Relaxed structures: amorphous Fe52B23Co20Si5

A learned potential made each cell by melting and quenching, and DFT then relaxed it at 0 K.

A cell of the glass, with its volume free (B22Co20Fe51Si5), relaxed in r2SCAN:
98
Lattice="9.9815 0 0 0 9.9815 0 0 0 9.9815" pbc="T T T"
B 4.351 0.266 0.094
Fe 7.279 6.765 0.107
Fe 5.493 8.527 0.095
B 8.424 4.91 0.167
Fe 0.509 4.633 0.389
B 2.681 6.317 0.379
B 9.443 6.453 0.372
Fe 4.888 5.687 0.479
B 7.551 8.822 0.451
Fe 8.944 0.435 0.85
Fe 5.786 1.667 0.812
B 2.152 3.109 0.805
Fe 2.9 1.126 1.32
Co 0.334 2.37 1.383
Fe 6.702 4.167 1.387
Co 4.208 3.301 1.519
Fe 1.51 8.996 1.501
B 8.847 3.802 1.622
Co 3.662 7.398 1.654
Fe 1.012 6.713 1.843
Fe 2.649 4.922 1.886
Co 8.86 8.099 1.924
Fe 8.485 5.82 2.161
Fe 4.532 9.553 2.186
Fe 7.026 9.901 2.178
Fe 6.274 7.49 2.263
Co 7.974 2.075 2.425
Fe 0.025 0.562 2.932
Fe 0.487 4.468 2.901
Co 2.082 2.688 2.959
B 6.665 5.355 3.136
Fe 4.716 5.642 3.058
B 2.409 7.931 3.127
Si 4.151 1.701 3.426
Fe 5.953 3.195 3.403
Si 0.396 8.36 3.628
Fe 2.351 9.944 3.638
Fe 8.144 4.168 3.838
B 6.005 8.974 3.888
Co 2.357 6.061 3.952
Fe 4.247 7.969 4.091
Co 9.836 2.504 4.183
Co 3.621 3.946 4.24
Co 8.074 8.964 4.203
Fe 9.513 6.331 4.316
Fe 6.417 0.962 4.402
B 8.47 1.039 4.413
Fe 6.689 6.902 4.563
Co 1.454 4.161 5.036
Fe 2.333 1.794 5.21
Co 5.952 4.757 5.168
Fe 4.282 0.177 5.278
Fe 0.277 0.007 5.409
Fe 1.912 7.843 5.365
Si 4.302 6.203 5.504
B 9.506 4.118 5.613
Fe 4.956 2.728 5.695
B 2.325 9.739 5.735
Fe 7.624 2.731 5.772
Co 6.142 8.786 6.046
Co 8.046 5.385 6.076
Si 8.399 7.701 6.151
Fe 7.986 0.316 6.442
B 5.868 0.98 6.463
Fe 0.115 2.136 6.507
Fe 0.396 6.102 6.593
Fe 3.798 8.306 6.746
B 0.82 4.036 6.909
Fe 2.633 5.52 6.93
B 6.655 4.222 6.992
Fe 2.744 3.128 7.099
B 4.205 1.6 7.172
Fe 6.249 6.406 7.294
Fe 0.312 8.477 7.382
B 2.113 7.488 7.515
Fe 2.255 0.648 7.568
Co 4.707 4.494 7.701
B 8.289 1.961 7.761
Fe 8.873 3.955 7.834
Fe 6.228 2.435 8.028
B 5.44 8.175 8.011
Co 5.029 0.099 8.158
Co 9.61 0.531 8.196
Fe 7.515 8.476 8.235
B 1.007 4.849 8.345
Fe 8.788 6.327 8.328
Fe 3.925 6.836 8.667
Fe 1.092 2.732 8.836
Co 6.797 4.648 8.987
Co 1.267 6.67 9.074
Fe 7.283 0.589 9.197
Co 3.845 2.159 9.168
Fe 2.932 4.468 9.394
Fe 2.829 8.902 9.362
B 5.173 3.644 9.687
Fe 9.634 8.428 9.702
Si 1.12 0.593 9.829
Fe 8.324 2.702 9.844

A cell of the glass, with its volume free (B24Co20Fe53Si5), relaxed in r2SCAN:
102
Lattice="10.1036 0 0 0 10.1036 0 0 0 10.1036" pbc="T T T"
Fe 8.244 7.643 0.099
B 1.935 3.366 0.16
B 5.874 4.845 0.228
Fe 8.092 4.11 0.349
Co 4.218 9.382 0.299
Co 2.676 1.421 0.432
Fe 7.876 1.736 0.632
Fe 0.276 2.151 0.613
Fe 6.805 9.487 0.605
Fe 5.412 1.411 0.675
B 2.507 5.003 0.668
Fe 5.857 6.99 0.693
Co 1.747 8.898 0.676
B 6.189 3.288 0.987
Co 0.509 4.629 0.985
B 7.893 5.996 1.15
Fe 9.342 9.707 1.259
Fe 4.266 5.384 1.608
B 9.223 3.29 1.799
Fe 9.835 7.07 1.81
Co 2.053 6.561 1.906
Si 3.824 0.878 2.295
B 9.286 1.543 2.325
Fe 2.743 3.128 2.284
Fe 6.545 4.91 2.306
Fe 1.193 0.636 2.378
Co 5.376 8.824 2.387
Fe 7.467 7.552 2.596
B 1.029 8.571 2.557
Co 7.381 0.366 2.701
Fe 8.876 5.136 2.831
B 5.517 6.721 2.817
Fe 5.554 2.509 2.887
B 0.791 5.277 2.919
Fe 3.037 8.903 2.932
Co 0.586 3.024 3.23
Fe 8.005 2.93 3.347
Fe 9.301 8.832 3.482
Fe 3.642 6.822 3.683
Si 4.733 4.662 3.751
Co 2.404 4.874 3.995
Fe 0.943 7.074 4.173
Fe 5.024 0.241 4.254
Fe 9.378 1.024 4.381
Fe 2.617 1.218 4.357
Fe 6.631 5.907 4.541
Fe 5.498 7.934 4.611
Fe 1.263 9.473 4.575
Si 6.973 1.422 4.731
B 6.462 3.564 4.748
B 8.069 4.54 4.673
B 1.959 3.102 4.778
Co 8.761 6.919 4.933
Fe 7.481 9.178 4.942
Fe 0.099 4.554 4.989
Fe 4.247 3.001 5.178
B 2.308 6.36 5.518
Fe 3.383 8.595 5.519
Fe 4.297 5.739 5.868
Co 8.221 3.033 6.001
Fe 0.418 2.194 6.119
B 1.516 7.992 6.143
Fe 9.719 8.951 6.232
Si 4.008 0.812 6.292
B 2.518 2.276 6.257
Co 2.097 4.319 6.395
Fe 8.453 5.323 6.628
Fe 8.122 0.724 6.691
Fe 5.989 2.068 6.74
Fe 6.153 4.503 6.701
Co 6.683 7.044 6.687
Co 5.785 9.533 6.67
B 4.792 7.585 6.849
Fe 1.842 0.25 6.898
Fe 0.568 6.237 6.876
B 7.693 8.817 7.088
B 0.352 3.99 7.444
B 10.002 0.626 7.506
Fe 2.865 6.794 7.46
Fe 4.027 3.454 7.56
B 7.768 3.903 7.976
Fe 8.936 7.437 8.004
Fe 3.809 8.958 8.056
Co 1.346 8.447 8.23
Fe 1.875 2.289 8.351
Fe 9.049 2.331 8.407
Fe 4.824 5.785 8.537
Co 4.311 1.187 8.573
Si 6.647 0.865 8.701
Fe 2.134 4.856 8.722
Fe 6.115 8.247 8.709
Co 9.455 5.139 8.819
Co 8.54 9.727 8.796
Fe 7.157 5.77 8.859
Co 6.183 3.229 8.997
B 2.539 0.068 9.081
B 0.476 3.582 9.23
Co 0.622 0.393 9.328
Fe 0.918 6.664 9.673
B 10.029 8.546 9.716
Fe 4.014 3.524 10.029
Fe 3.351 7.155 10.012

A cell of the glass, with its volume free (B22Co20Fe51Si5), relaxed in r2SCAN:
98
Lattice="9.9904 0 0 0 9.9904 0 0 0 9.9904" pbc="T T T"
Fe 7.726 0.407 0.253
B 3.504 8.021 0.267
B 4.743 2.73 0.361
Fe 5.337 4.664 0.383
Fe 0.629 3.614 0.486
Co 6.706 6.571 0.685
B 9.886 9.83 0.735
Co 2.754 1.843 0.785
Fe 8.392 8.128 0.809
Fe 5.511 8.604 1.068
Fe 4.989 0.937 1.199
Fe 0.939 7.953 1.191
Co 9.242 5.892 1.306
Fe 6.785 2.823 1.352
Fe 3.192 3.948 1.515
Fe 9.157 1.905 1.632
Co 1.593 5.569 1.612
Co 4.074 6.586 1.789
B 8.818 4.008 1.962
Fe 1.193 0.73 2.161
Fe 3.107 8.884 2.155
Si 6.948 0.728 2.49
B 3.257 0.839 2.496
Fe 7.023 5.134 2.459
B 9.187 7.507 2.63
Fe 9.002 9.586 2.671
Si 5.043 4.037 2.941
B 2.214 6.986 2.888
B 0.533 6.518 3.021
Fe 0.828 3.698 3.132
Fe 7.103 7.865 3.061
B 4.983 7.976 3.073
Fe 4.839 0.01 3.588
Fe 8.126 2.919 3.564
Fe 0.977 8.554 3.561
Fe 3.175 2.454 3.652
Co 3.08 5.223 3.66
Fe 8.92 5.404 3.808
Fe 5.412 6.135 4.008
Co 9.798 1.409 4.104
Co 5.904 2.235 4.066
Co 3.402 7.853 4.314
Co 7.446 0.077 4.564
Fe 2.321 0.237 4.663
Fe 9.03 7.685 4.725
B 1.413 2.253 4.814
B 7.252 6.488 4.821
Fe 1.335 6.318 5.017
B 4.3 1.54 5.111
Fe 6.837 4.386 5.083
Fe 5.897 8.301 5.169
Fe 4.355 3.942 5.286
Fe 9.599 3.69 5.446
B 5.874 0.796 5.478
Fe 1.971 4.042 5.533
B 1.114 8.483 5.556
Fe 9.418 9.787 5.736
Si 4.09 6.285 5.85
Fe 7.711 2.064 6.05
Fe 8.639 5.76 6.302
Co 4.273 9.818 6.252
Co 2.834 1.823 6.498
Co 0.381 1.804 6.588
Co 5.376 2.425 6.746
Fe 2.842 8.072 6.707
Co 6.329 6.566 6.819
B 0.526 5.102 6.881
Si 8.081 8.215 6.94
B 3.358 3.629 7.05
Fe 0.37 7.272 7.046
Co 6.407 0.034 7.314
B 5.206 8.16 7.254
Fe 1.179 9.75 7.331
Fe 2.485 5.644 7.43
Fe 7.023 4.219 7.495
Fe 4.799 4.857 7.738
B 3.033 0.169 7.84
Fe 1.394 3.453 7.926
Fe 8.55 0.784 7.976
Fe 9.109 3.538 8.028
B 2.182 1.551 8.537
Fe 8.362 6.441 8.641
Co 4.317 1.429 8.723
Co 4.34 9.069 8.745
B 6.425 5.744 8.81
Co 2.079 7.653 8.826
Fe 6.749 8.267 8.912
Fe 9.673 8.762 8.915
Fe 6.499 2.297 8.954
Fe 3.361 3.516 9.072
Fe 0.534 5.733 9.109
Co 4.741 6.813 9.077
B 5.856 0.196 9.373
Fe 0.328 1.442 9.424
B 8.468 2.359 9.665
Si 2.934 5.681 9.827
Fe 2.084 9.725 9.845
Fe 7.913 4.441 9.978

A cell of the glass, with its volume free (B24Co20Fe53Si5), relaxed in r2SCAN:
102
Lattice="10.0914 0 0 0 10.0914 0 0 0 10.0914" pbc="T T T"
Fe 0.798 6.574 0.042
B 2.184 0.839 0.166
Fe 1.119 2.622 0.342
Fe 2.011 8.907 0.333
Si 4.103 7.737 0.387
Fe 4.17 0.227 0.635
Fe 6.261 8.595 0.64
Co 8.145 5.156 0.844
Fe 6.843 1.029 0.885
Fe 5.427 4.993 0.886
B 6.694 6.615 1.037
Fe 4.947 2.647 1.075
Co 9.868 8.495 1.118
B 2.919 1.986 1.222
Fe 3.025 4.121 1.244
Fe 9.316 0.939 1.591
B 9.53 6.465 1.584
Co 0.662 4.852 1.751
Co 2.612 6.799 1.765
Fe 7.279 3.2 1.926
B 7.932 9.495 1.922
Co 1.564 0.489 2.086
Fe 7.941 7.509 2.436
Si 9.57 3.101 2.5
B 4.219 5.521 2.493
Fe 5.157 7.313 2.481
B 1.496 8.492 2.473
Fe 3.503 9.028 2.595
B 5.986 1.802 2.731
Co 5.854 9.733 2.843
Fe 3.978 1.344 2.921
Fe 6.464 5.417 2.935
Fe 2.064 2.778 3.157
Fe 4.869 3.699 3.332
Fe 0.583 6.855 3.344
Fe 9.704 9.213 3.29
Co 2.501 5.177 3.412
Fe 7.789 0.877 3.506
Fe 8.741 5.394 3.509
Fe 10.048 1.51 4.184
B 4.834 8.321 4.217
Fe 7.642 3.296 4.309
Fe 0.471 4.111 4.399
B 8.966 7.465 4.425
Co 2.741 7.723 4.399
Si 1.685 9.949 4.393
Co 6.736 7.355 4.507
Co 4.535 6.043 4.621
B 3.765 2.428 4.705
Fe 5.776 1.81 4.807
Fe 4.028 0.136 4.937
B 1.542 5.924 5.042
Fe 6.392 9.55 5.174
B 9.873 6.018 5.347
Co 8.691 9.389 5.282
B 5.037 3.759 5.425
Co 3.017 4.225 5.423
Co 6.641 5.106 5.468
Fe 1.922 2.024 5.731
Fe 0.632 8.008 5.793
B 10.009 2.673 5.851
Co 8.218 1.74 6.101
Fe 8.772 4.383 6.315
Fe 8.23 7 6.312
Fe 4.71 7.925 6.342
Co 0.327 0.476 6.487
Fe 2.657 9.297 6.589
Fe 1.014 4.438 6.671
Co 2.635 6.355 6.664
Fe 4.068 2.417 6.825
B 6.295 6.647 6.839
B 7.565 10.069 6.791
Fe 6.388 3.12 7.046
Fe 4.72 5.241 6.995
Fe 5.497 0.458 7.103
Co 10.058 6.519 7.64
Fe 9.032 8.916 7.689
B 0.974 9.264 7.85
Co 0.059 2.382 7.854
Fe 6.743 8.501 7.934
B 8.266 3.142 7.984
Co 7.438 5.3 8.046
B 4.056 7.025 8.069
Fe 2.363 1.044 8.195
Fe 7.701 1.125 8.449
Co 2.361 3.511 8.403
B 1.525 5.499 8.424
Fe 2.157 7.728 8.417
Fe 4.334 9.075 8.616
Fe 4.665 3.947 8.943
Fe 5.092 1.685 9.021
Fe 9.702 4.511 9.049
Fe 5.799 6.593 9.147
B 0.246 8.324 9.189
B 6.069 10.046 9.271
Fe 0.265 0.432 9.439
Fe 3.289 5.743 9.428
Fe 6.872 3.43 9.588
Fe 8.406 7.077 9.556
Si 8.247 9.45 9.88
B 1.522 4.637 9.984
Si 8.905 2.499 10.054
